Relaxed surfaces of Mn8Ti3Sn5 (Pm-3m)

Miller indices refer to the conventional cell with roughly a = 6.4 Å. A slab's termination, or an adsorbate's site, needn't be the most stable one. Unless it was free, the lattice is the bulk crystal's, which may come from another functional.

A (110) slab (24 Mn, 15 Sn and 9 Ti atoms, net moment 72.2 μB), relaxed in r2SCAN with the first 16 atoms held:
48
Lattice="6.48 0 0 0 9.164 0 0 0 26.2093" pbc="T T F"
Sn 0 0 11.932
Sn 3.24 0 11.932
Mn 1.658 2.345 11.932
Mn 4.822 2.345 11.932
Ti 0 4.582 11.932
Sn 3.24 4.582 11.932
Mn 1.658 6.819 11.932
Mn 4.822 6.819 11.932
Sn 0 2.291 14.223
Ti 3.24 2.291 14.223
Mn 1.658 4.582 14.169
Mn 4.822 4.582 14.169
Sn 0 6.873 14.223
Ti 3.24 6.873 14.223
Mn 1.658 0 14.277
Mn 4.822 0 14.277
Sn 0 4.582 6.878
Sn 3.24 0 7.268
Mn 1.544 2.304 7.37
Mn 4.936 2.304 7.37
Sn 3.24 4.582 7.407
Mn 1.544 6.86 7.37
Mn 4.936 6.86 7.37
Ti 0 0 7.533
Mn 1.649 0 9.593
Mn 4.831 0 9.593
Ti 3.24 2.304 9.633
Ti 3.24 6.86 9.633
Sn 0 2.314 9.679
Mn 1.591 4.582 9.674
Mn 4.889 4.582 9.674
Sn 0 6.85 9.679
Ti 0 0 16.494
Sn 3.24 0 16.488
Sn 0 4.582 16.496
Sn 3.24 4.582 16.472
Mn 1.643 2.246 16.567
Mn 4.837 2.246 16.567
Mn 1.643 6.918 16.567
Mn 4.837 6.918 16.567
Mn 1.656 0 18.742
Mn 4.824 0 18.742
Ti 3.24 2.315 18.694
Ti 3.24 6.849 18.694
Mn 1.635 4.582 18.821
Mn 4.845 4.582 18.821
Sn 0 2.212 19.009
Sn 0 6.952 19.009

A (210) slab (32 Mn, 20 Sn and 12 Ti atoms, net moment 98.3 μB), relaxed in r2SCAN with the first 20 atoms held:
64
Lattice="6.48 0 0 0 14.4896 0 0 0 26.2917" pbc="T T F"
Sn 0 2.898 11.697
Sn 3.24 2.898 11.697
Sn 0 10.143 11.697
Ti 3.24 10.143 11.697
Mn 1.658 5.123 12.439
Mn 4.822 5.123 12.439
Mn 1.658 12.333 12.37
Mn 4.822 12.333 12.37
Sn 0 0 13.146
Ti 3.24 0 13.146
Ti 0 7.245 13.146
Sn 3.24 7.245 13.146
Mn 1.658 2.156 13.922
Mn 4.822 2.156 13.922
Mn 1.658 9.367 13.853
Mn 4.822 9.367 13.853
Sn 0 4.347 14.595
Ti 3.24 4.347 14.595
Sn 0 11.592 14.595
Sn 3.24 11.592 14.595
Sn 0 11.673 7.286
Ti 3.24 11.614 7.548
Mn 1.752 6.515 8.25
Mn 4.728 6.515 8.25
Mn 1.659 13.711 8.174
Mn 4.821 13.711 8.174
Sn 0 8.755 8.355
Sn 0 1.461 8.69
Sn 3.24 8.804 8.785
Ti 3.24 1.417 8.91
Mn 1.788 3.714 9.341
Mn 4.692 3.714 9.341
Mn 1.591 10.917 9.53
Mn 4.889 10.917 9.53
Sn 0 5.83 10.286
Ti 3.24 5.85 10.327
Sn 3.24 13.009 10.289
Ti 0 13.056 10.294
Mn 1.672 0.691 10.944
Mn 4.808 0.691 10.944
Mn 1.618 8.018 10.984
Mn 4.862 8.018 10.984
Mn 1.602 6.508 15.266
Mn 4.878 6.508 15.266
Mn 1.662 13.77 15.438
Mn 4.817 13.77 15.438
Ti 0 1.425 15.982
Sn 0 8.631 15.965
Ti 3.24 8.668 15.999
Sn 3.24 1.533 16.067
Mn 1.588 10.835 16.767
Mn 4.892 10.835 16.767
Mn 1.498 3.573 16.867
Mn 4.982 3.573 16.867
Sn 3.24 5.774 17.421
Ti 3.24 12.938 17.541
Sn 0 13.015 17.751
Sn 0 5.7 17.939
Mn 1.551 0.768 18.086
Mn 4.929 0.768 18.086
Mn 1.602 8.002 18.158
Mn 4.878 8.002 18.158
Ti 0 10.175 18.718
Sn 3.24 10.142 18.898

A (100) slab (16 Mn, 10 Sn and 6 Ti atoms, net moment 49.4 μB), relaxed in r2SCAN with the first 16 atoms held:
32
Lattice="6.48 0 0 0 6.48 0 0 0 26.0016" pbc="T T F"
Sn 0 0 10.59
Ti 3.24 0 10.59
Ti 0 3.24 10.59
Sn 3.24 3.24 10.59
Mn 1.658 1.658 12.172
Mn 4.822 1.658 12.172
Mn 1.658 4.822 12.172
Mn 4.822 4.822 12.172
Sn 0 0 13.83
Sn 3.24 0 13.83
Sn 0 3.24 13.83
Ti 3.24 3.24 13.83
Mn 1.658 1.658 15.488
Mn 4.822 1.658 15.488
Mn 1.658 4.822 15.488
Mn 4.822 4.822 15.488
Sn 3.24 0 7.33
Sn 0 3.24 7.33
Sn 0 0 7.352
Ti 3.24 3.24 7.435
Mn 1.681 1.681 8.973
Mn 4.799 1.681 8.973
Mn 1.681 4.799 8.973
Mn 4.799 4.799 8.973
Ti 3.24 0 17.038
Ti 0 3.24 17.038
Sn 3.24 3.24 17.106
Sn 0 0 17.152
Mn 1.631 1.631 18.687
Mn 4.849 1.631 18.687
Mn 1.631 4.849 18.687
Mn 4.849 4.849 18.687

A (321) slab (48 Mn, 30 Sn and 18 Ti atoms, net moment 146.8 μB), relaxed in r2SCAN with the first 32 atoms held:
96
Lattice="11.2236 0 0 3.7412 13.9983 0 0 0 24.3276" pbc="T T F"
Mn 6.525 4.952 10.814
Ti 3.741 4.999 10.855
Sn 9.353 4.999 10.855
Mn 12.181 5.047 10.896
Sn 5.612 11.999 10.855
Mn 8.351 11.999 10.855
Sn 11.224 11.999 10.855
Mn 14.096 11.999 10.855
Sn 1.871 2.5 11.721
Mn 4.699 2.512 11.659
Ti 7.482 2.5 11.721
Mn 12.181 9.44 11.741
Ti 3.741 9.499 11.721
Sn 9.353 9.499 11.721
Mn 6.525 9.558 11.7
Mn 10.266 2.488 11.782
Mn 6.525 13.951 12.546
Ti 0 0 12.587
Sn 5.612 0 12.587
Mn 8.44 0.047 12.628
Sn 1.871 6.999 12.587
Mn 4.61 6.999 12.587
Sn 7.482 6.999 12.587
Mn 10.355 6.999 12.587
Mn 2.784 4.559 13.432
Mn 4.699 11.51 13.391
Mn 8.44 4.44 13.473
Sn 5.612 4.499 13.452
Ti 11.224 4.499 13.452
Ti 7.482 11.499 13.452
Mn 10.266 11.487 13.514
Sn 13.094 11.499 13.452
Sn 3.613 8.146 7.087
Sn 1.78 0.81 7.424
Sn 9.205 7.974 7.405
Mn 12.047 7.966 7.422
Mn 6.379 8.077 7.431
Mn 10.121 0.812 7.468
Ti 7.426 0.924 7.633
Mn 4.51 0.928 7.694
Sn 9.327 12.423 8.06
Mn 10.258 5.535 8.237
Mn 12.178 12.542 8.24
Sn 1.919 5.518 8.27
Mn 4.694 5.61 8.279
Mn 6.586 12.386 8.322
Ti 7.474 5.62 8.402
Ti 3.743 12.522 8.398
Sn 11.297 3.011 8.84
Sn 5.739 3.096 8.933
Mn 8.525 3.034 9.023
Mn 10.377 9.969 8.988
Sn 13.242 10.011 9.028
Mn 2.924 2.958 9.074
Mn 4.857 10.013 9.052
Ti 7.56 9.954 9.187
Mn 6.453 0.546 9.954
Mn 2.812 7.508 10.042
Sn 5.584 7.527 10.046
Mn 8.417 7.489 10.014
Ti 11.226 7.5 9.978
Mn 0.855 0.448 10.078
Ti 3.677 0.466 10.063
Sn 9.3 0.533 10.087
Sn 3.8 2.03 14.245
Mn 6.678 2.035 14.214
Mn 2.845 9.033 14.231
Sn 5.606 9.02 14.221
Sn 9.414 1.947 14.274
Mn 0.938 2.063 14.346
Ti 11.256 9.049 14.259
Mn 8.451 8.97 14.357
Ti 3.653 6.531 15.106
Mn 11.979 6.522 15.127
Ti 11.11 13.516 15.132
Sn 5.454 13.475 15.245
Mn 6.364 6.486 15.325
Mn 13.83 13.44 15.338
Mn 8.298 13.486 15.309
Sn 9.213 6.379 15.468
Ti 7.461 3.913 15.931
Mn 10.278 3.915 15.954
Mn 6.458 10.93 16.006
Mn 4.657 4.138 16.14
Sn 9.297 11.027 16.109
Mn 12.143 11.048 16.058
Sn 1.795 4.171 16.183
Sn 3.678 11.112 16.534
Mn 10.428 8.556 16.645
Ti 11.259 1.587 16.68
Ti 7.493 8.55 16.691
Mn 8.543 1.433 16.81
Mn 2.903 1.607 16.775
Sn 13.164 8.411 16.806
Mn 4.763 8.473 16.76
Sn 5.753 1.563 16.868
